Relaxed structures from a DFT study of one Hf atom on free-standing monolayer 1H-MoS2 with a 21.8° tilt boundary of pentagons and heptagons, with S-S bonds

They can include metastable forms and reference structures, such as a clean host or a free molecule. Learned potentials proposed many of the starting structures, and made any amorphous part.

A slab (1 Hf, 40 Mo and 80 S atoms), relaxed in r2SCAN+rVV10:
121
Lattice="16.932 0 0 0 20.971 0 0 0 17" pbc="T T F"
S 6.584 1.032 6.211
S 2.367 8.192 6.224
S 10.82 8.189 6.233
S 5.467 9.029 6.187
S 13.911 9.038 6.19
S 5.467 11.926 6.187
S 13.912 11.917 6.189
S 2.367 12.763 6.224
S 10.82 12.766 6.233
S 6.583 19.924 6.211
S 15.101 1.059 6.255
S 9.686 1.778 6.328
S 4.19 3.039 6.251
S 12.659 3.052 6.257
S 7.274 3.964 6.297
S 15.709 4.052 6.277
S 1.786 5.015 6.263
S 10.255 4.995 6.272
S 4.818 6.042 6.277
S 13.256 6.069 6.273
S 7.922 7.148 6.282
S 16.377 7.186 6.276
S 8.407 10.477 6.296
S 16.862 10.477 6.288
S 7.922 13.807 6.282
S 16.377 13.769 6.276
S 4.819 14.913 6.277
S 13.256 14.886 6.273
S 1.786 15.94 6.262
S 10.255 15.96 6.272
S 15.709 16.904 6.276
S 7.274 16.992 6.297
S 4.19 17.916 6.251
S 12.659 17.903 6.256
S 9.686 19.178 6.327
S 15.102 19.896 6.254
S 3.685 20.963 6.309
S 12.169 20.963 6.303
S 1.191 1.772 6.373
S 1.192 19.183 6.372
Mo 2.421 3.31 7.839
Mo 10.87 3.276 7.847
Mo 5.431 4.343 7.84
Mo 13.879 4.39 7.838
Mo 0.011 5.431 7.824
Mo 8.485 5.382 7.831
Mo 2.979 6.398 7.813
Mo 11.43 6.396 7.822
Mo 6.093 7.376 7.81
Mo 14.543 7.394 7.812
Mo 0.603 8.669 7.801
Mo 9.063 8.653 7.809
Mo 3.76 9.314 7.794
Mo 12.213 9.314 7.805
Mo 6.498 10.478 7.8
Mo 14.952 10.478 7.801
Mo 3.761 11.641 7.794
Mo 12.214 11.641 7.805
Mo 0.603 12.286 7.801
Mo 9.063 12.303 7.809
Mo 6.093 13.579 7.81
Mo 14.544 13.561 7.811
Mo 2.979 14.557 7.812
Mo 11.43 14.559 7.822
Mo 0.012 15.524 7.823
Mo 8.485 15.573 7.83
Mo 5.431 16.612 7.84
Mo 13.879 16.565 7.837
Mo 2.421 17.645 7.839
Mo 10.871 17.679 7.846
Mo 1.915 20.963 7.845
Mo 4.772 1.42 7.876
Mo 13.272 1.421 7.861
Mo 7.923 2.229 7.855
Mo 16.302 2.35 7.857
Mo 16.302 18.605 7.856
Mo 7.923 18.726 7.855
Mo 4.772 19.535 7.876
Mo 13.272 19.535 7.861
Mo 10.381 20.963 7.861
S 7.916 7.168 9.35
S 16.38 7.206 9.346
S 8.399 10.478 9.315
S 16.863 10.478 9.312
S 16.38 13.75 9.346
S 7.916 13.787 9.349
S 9.691 1.793 9.382
S 1.186 1.879 9.397
S 12.658 3.076 9.441
S 7.274 3.987 9.387
S 15.706 4.088 9.401
S 10.255 5.018 9.394
S 1.789 5.051 9.383
S 4.814 6.074 9.361
S 13.256 6.094 9.372
S 2.368 8.211 9.378
S 10.82 8.207 9.389
S 5.458 9.04 9.412
S 13.912 9.048 9.421
S 5.458 11.915 9.412
S 13.912 11.908 9.42
S 2.368 12.744 9.378
S 10.82 12.748 9.389
S 4.814 14.881 9.361
S 13.256 14.861 9.372
S 1.789 15.904 9.383
S 10.255 15.937 9.393
S 15.706 16.867 9.401
S 7.274 16.968 9.387
S 12.658 17.879 9.44
S 1.186 19.077 9.397
S 9.691 19.162 9.382
S 12.167 20.963 9.422
S 6.605 1.032 9.527
S 15.105 1.071 9.473
S 4.186 3.087 9.452
S 4.186 17.868 9.452
S 6.605 19.922 9.527
S 15.105 19.884 9.473
S 3.66 20.963 9.486
Hf 1.603 20.963 10.813

A slab (1 Hf, 40 Mo and 80 S atoms, net moment 2 μB), relaxed in r2SCAN+rVV10:
121
Lattice="16.932 0 0 0 20.971 0 0 0 17" pbc="T T F"
S 6.658 1.04 6.843
S 6.66 19.931 6.843
S 3.801 0 6.859
S 12.304 0 6.95
S 15.122 1.441 6.861
S 4.185 3.065 6.913
S 12.66 3.139 6.924
S 15.703 4.354 6.915
S 10.246 5.039 6.938
S 1.809 5.054 6.944
S 13.212 6.172 6.943
S 2.384 8.222 6.916
S 10.791 8.24 6.911
S 5.465 9.041 6.886
S 13.888 9.075 6.878
S 5.465 11.93 6.886
S 13.89 11.896 6.877
S 2.385 12.748 6.917
S 10.791 12.73 6.912
S 13.213 14.799 6.942
S 1.81 15.917 6.944
S 10.246 15.931 6.938
S 15.704 16.616 6.915
S 12.66 17.831 6.924
S 4.186 17.906 6.913
S 15.122 19.53 6.861
S 1.163 1.771 7.03
S 9.754 1.785 6.976
S 7.289 3.969 6.956
S 4.828 6.062 6.955
S 7.912 7.169 6.968
S 16.386 7.318 6.957
S 8.383 10.485 6.983
S 16.852 10.485 6.975
S 16.387 13.653 6.957
S 7.913 13.802 6.968
S 4.829 14.91 6.956
S 7.289 17.001 6.956
S 1.163 19.2 7.03
S 9.754 19.186 6.976
Mo 2.175 0 8.499
Mo 10.489 0 8.501
Hf 16.304 0 8.507
Mo 4.827 1.414 8.5
Mo 13.336 1.504 8.502
Mo 7.981 2.229 8.5
Mo 16.268 2.706 8.501
Mo 2.403 3.307 8.5
Mo 10.881 3.319 8.501
Mo 5.443 4.346 8.5
Mo 13.862 4.527 8.501
Mo 8.479 5.393 8.5
Mo 0.042 5.597 8.5
Mo 2.999 6.423 8.5
Mo 11.396 6.457 8.5
Mo 6.093 7.388 8.5
Mo 14.531 7.461 8.5
Mo 0.624 8.734 8.5
Mo 9.048 8.676 8.5
Mo 3.76 9.329 8.5
Mo 12.187 9.334 8.5
Mo 6.492 10.485 8.5
Mo 14.94 10.486 8.5
Mo 3.761 11.642 8.5
Mo 12.189 11.637 8.5
Mo 0.623 12.236 8.5
Mo 9.047 12.294 8.5
Mo 14.533 13.509 8.5
Mo 6.093 13.583 8.5
Mo 2.999 14.548 8.5
Mo 11.396 14.514 8.5
Mo 0.043 15.374 8.5
Mo 8.479 15.578 8.5
Mo 13.862 16.444 8.501
Mo 5.443 16.625 8.5
Mo 2.404 17.665 8.5
Mo 10.881 17.651 8.501
Mo 16.268 18.265 8.501
Mo 7.981 18.74 8.501
Mo 13.336 19.467 8.503
Mo 4.829 19.557 8.5
S 1.163 1.77 9.971
S 9.754 1.785 10.026
S 7.288 3.969 10.044
S 4.828 6.061 10.045
S 7.912 7.169 10.032
S 16.386 7.318 10.043
S 8.383 10.485 10.017
S 16.852 10.485 10.025
S 16.387 13.653 10.043
S 7.913 13.801 10.033
S 4.829 14.909 10.045
S 7.289 17.001 10.045
S 1.163 19.201 9.971
S 9.754 19.185 10.026
S 3.801 0 10.14
S 12.303 0 10.055
S 15.121 1.445 10.146
S 4.185 3.065 10.087
S 12.659 3.14 10.079
S 15.704 4.355 10.086
S 10.245 5.04 10.063
S 1.809 5.054 10.056
S 13.212 6.172 10.059
S 2.384 8.223 10.084
S 10.791 8.24 10.089
S 5.465 9.041 10.114
S 13.889 9.075 10.122
S 5.465 11.93 10.114
S 13.89 11.897 10.123
S 2.384 12.748 10.084
S 10.791 12.73 10.088
S 13.213 14.798 10.058
S 1.81 15.917 10.056
S 10.246 15.93 10.063
S 15.704 16.615 10.086
S 12.659 17.83 10.078
S 4.186 17.906 10.087
S 15.121 19.526 10.146
S 6.658 1.04 10.157
S 6.659 19.931 10.157

A slab (1 Hf, 40 Mo and 80 S atoms, net moment 2 μB), relaxed in r2SCAN+rVV10:
121
Lattice="16.932 0 0 0 20.971 0 0 0 17" pbc="T T F"
S 3.823 -0.001 6.857
S 12.338 -0.001 6.932
S 6.688 1.049 6.875
S 15.139 1.443 6.856
S 4.194 3.07 6.909
S 12.659 3.137 6.921
S 7.277 4.018 6.939
S 15.701 4.352 6.91
S 10.24 5.046 6.939
S 1.806 5.059 6.944
S 4.814 6.075 6.95
S 13.208 6.171 6.937
S 2.363 8.231 6.909
S 10.776 8.245 6.904
S 5.445 9.047 6.884
S 13.872 9.076 6.875
S 5.444 11.925 6.886
S 13.872 11.897 6.878
S 2.362 12.74 6.913
S 10.775 12.728 6.907
S 13.207 14.801 6.943
S 1.804 15.911 6.95
S 10.239 15.926 6.944
S 15.7 16.618 6.916
S 7.275 16.949 6.943
S 12.657 17.833 6.925
S 4.192 17.898 6.913
S 15.137 19.527 6.859
S 6.686 19.915 6.876
S 1.179 1.772 7.03
S 9.755 1.767 6.992
S 7.898 7.187 6.959
S 16.37 7.318 6.952
S 8.366 10.486 6.978
S 16.832 10.487 6.97
S 16.369 13.654 6.957
S 7.897 13.784 6.964
S 4.812 14.894 6.955
S 1.177 19.197 7.032
S 9.751 19.205 6.996
Mo 2.195 0 8.499
Mo 10.557 0.003 8.499
Hf 16.322 0 8.502
Mo 4.839 1.42 8.499
Mo 13.351 1.502 8.498
Mo 7.946 2.302 8.497
Mo 16.28 2.709 8.498
Mo 2.415 3.31 8.497
Mo 10.881 3.323 8.497
Mo 5.438 4.368 8.497
Mo 13.861 4.525 8.496
Mo 8.467 5.421 8.496
Mo 0.031 5.6 8.496
Mo 2.986 6.441 8.496
Mo 11.39 6.469 8.496
Mo 6.08 7.402 8.497
Mo 14.518 7.468 8.496
Mo 0.604 8.736 8.497
Mo 9.034 8.681 8.497
Mo 3.735 9.335 8.498
Mo 12.164 9.342 8.497
Mo 6.476 10.485 8.498
Mo 14.924 10.486 8.498
Mo 3.735 11.635 8.5
Mo 12.164 11.629 8.499
Mo 0.603 12.235 8.5
Mo 9.034 12.29 8.499
Mo 14.517 13.504 8.501
Mo 6.079 13.568 8.501
Mo 2.985 14.529 8.502
Mo 11.389 14.502 8.501
Mo 0.03 15.371 8.502
Mo 8.466 15.549 8.501
Mo 13.86 16.447 8.502
Mo 5.436 16.601 8.502
Mo 2.413 17.66 8.502
Mo 10.88 17.65 8.501
Mo 16.28 18.263 8.502
Mo 7.943 18.665 8.501
Mo 4.838 19.549 8.5
Mo 13.35 19.47 8.501
S 1.178 1.774 9.967
S 9.755 1.77 10.003
S 1.805 5.059 10.049
S 4.814 6.075 10.043
S 7.898 7.186 10.033
S 16.37 7.317 10.041
S 8.367 10.484 10.019
S 16.831 10.484 10.027
S 16.369 13.653 10.046
S 7.898 13.783 10.038
S 4.812 14.894 10.048
S 1.178 19.199 9.969
S 9.752 19.207 10.005
S 3.823 0.001 10.142
S 12.338 0.002 10.067
S 6.689 1.051 10.123
S 15.138 1.446 10.142
S 4.194 3.071 10.086
S 12.659 3.139 10.073
S 7.277 4.019 10.054
S 15.701 4.354 10.083
S 10.24 5.046 10.053
S 13.208 6.171 10.054
S 2.362 8.23 10.085
S 10.776 8.244 10.089
S 5.445 9.045 10.111
S 13.872 9.074 10.119
S 5.445 11.923 10.113
S 13.871 11.895 10.121
S 2.362 12.738 10.088
S 10.775 12.725 10.092
S 13.207 14.8 10.06
S 1.804 15.911 10.054
S 10.24 15.926 10.058
S 15.7 16.619 10.088
S 7.275 16.949 10.06
S 12.657 17.834 10.078
S 4.192 17.899 10.09
S 15.137 19.528 10.144
S 6.685 19.917 10.125

A slab (40 Mo and 80 S atoms), relaxed in r2SCAN+rVV10:
120
Lattice="16.932 0 0 0 20.971 0 0 0 17" pbc="T T F"
S 6.603 1.037 6.831
S 15.07 1.036 6.832
S 6.605 19.933 6.832
S 15.07 19.934 6.831
S 3.678 0 6.94
S 12.144 0 6.94
S 4.196 3.057 6.905
S 12.662 3.057 6.906
S 1.8 5.01 6.939
S 10.266 5.01 6.939
S 2.375 8.196 6.925
S 10.841 8.195 6.925
S 5.47 9.041 6.888
S 13.935 9.041 6.889
S 5.47 11.929 6.888
S 13.937 11.93 6.888
S 2.375 12.775 6.925
S 10.841 12.774 6.925
S 1.801 15.961 6.939
S 10.267 15.961 6.939
S 4.197 17.914 6.906
S 12.662 17.913 6.906
S 1.218 1.797 6.97
S 9.684 1.796 6.97
S 7.276 3.983 6.956
S 15.742 3.984 6.956
S 4.82 6.061 6.955
S 13.286 6.061 6.955
S 7.929 7.165 6.968
S 16.395 7.165 6.968
S 8.417 10.485 6.992
S 16.883 10.485 6.992
S 7.93 13.806 6.967
S 16.396 13.806 6.967
S 4.821 14.91 6.956
S 13.287 14.91 6.955
S 7.277 16.987 6.956
S 15.743 16.987 6.956
S 1.218 19.174 6.97
S 9.684 19.175 6.971
Mo 1.899 0 8.5
Mo 10.365 0 8.5
Mo 4.799 1.413 8.5
Mo 13.266 1.412 8.5
Mo 7.924 2.234 8.5
Mo 16.39 2.234 8.5
Mo 2.41 3.277 8.5
Mo 10.876 3.276 8.5
Mo 5.433 4.35 8.5
Mo 13.899 4.35 8.5
Mo 0.028 5.387 8.5
Mo 8.494 5.387 8.5
Mo 2.986 6.389 8.5
Mo 11.452 6.388 8.5
Mo 6.099 7.38 8.5
Mo 14.565 7.38 8.5
Mo 0.613 8.656 8.5
Mo 9.079 8.656 8.5
Mo 3.768 9.32 8.5
Mo 12.234 9.32 8.5
Mo 6.507 10.485 8.5
Mo 14.973 10.486 8.5
Mo 3.769 11.651 8.5
Mo 12.236 11.651 8.5
Mo 0.613 12.314 8.5
Mo 9.079 12.314 8.5
Mo 6.1 13.59 8.5
Mo 14.566 13.59 8.5
Mo 2.987 14.582 8.5
Mo 11.453 14.582 8.5
Mo 0.029 15.584 8.5
Mo 8.495 15.584 8.5
Mo 5.434 16.621 8.5
Mo 13.899 16.62 8.5
Mo 2.411 17.694 8.5
Mo 10.877 17.694 8.5
Mo 7.925 18.736 8.5
Mo 16.39 18.736 8.5
Mo 4.801 19.559 8.5
Mo 13.266 19.558 8.5
S 1.218 1.796 10.029
S 9.684 1.796 10.03
S 7.276 3.983 10.043
S 15.742 3.983 10.044
S 4.82 6.061 10.044
S 13.286 6.061 10.045
S 7.929 7.165 10.032
S 16.395 7.165 10.033
S 8.417 10.485 10.008
S 16.883 10.485 10.008
S 7.93 13.806 10.033
S 16.396 13.806 10.032
S 4.821 14.91 10.045
S 13.287 14.91 10.045
S 7.277 16.987 10.044
S 15.743 16.987 10.044
S 1.218 19.175 10.029
S 9.685 19.175 10.029
S 3.678 0 10.06
S 12.144 0 10.059
S 4.196 3.058 10.094
S 12.662 3.057 10.094
S 1.8 5.01 10.061
S 10.266 5.009 10.061
S 2.375 8.196 10.075
S 10.841 8.195 10.076
S 5.47 9.042 10.111
S 13.935 9.042 10.111
S 5.47 11.929 10.112
S 13.937 11.93 10.112
S 2.375 12.775 10.075
S 10.841 12.774 10.074
S 1.8 15.961 10.061
S 10.267 15.961 10.061
S 4.196 17.914 10.095
S 12.662 17.914 10.094
S 6.603 1.037 10.169
S 15.07 1.037 10.168
S 6.605 19.933 10.169
S 15.07 19.934 10.168
